Relaxed crystal structures

Zr2TiN2 (R-3m), relaxed in r2SCAN:
{"group": "R-3m", "cell": {"a": 3.178, "c": 22.995}, "sites": [["Ti", "3a", 0, 0, 0], ["Zr", "6c", 0, 0, 0.2247], ["N", "6c", 0, 0, 0.3847]]}
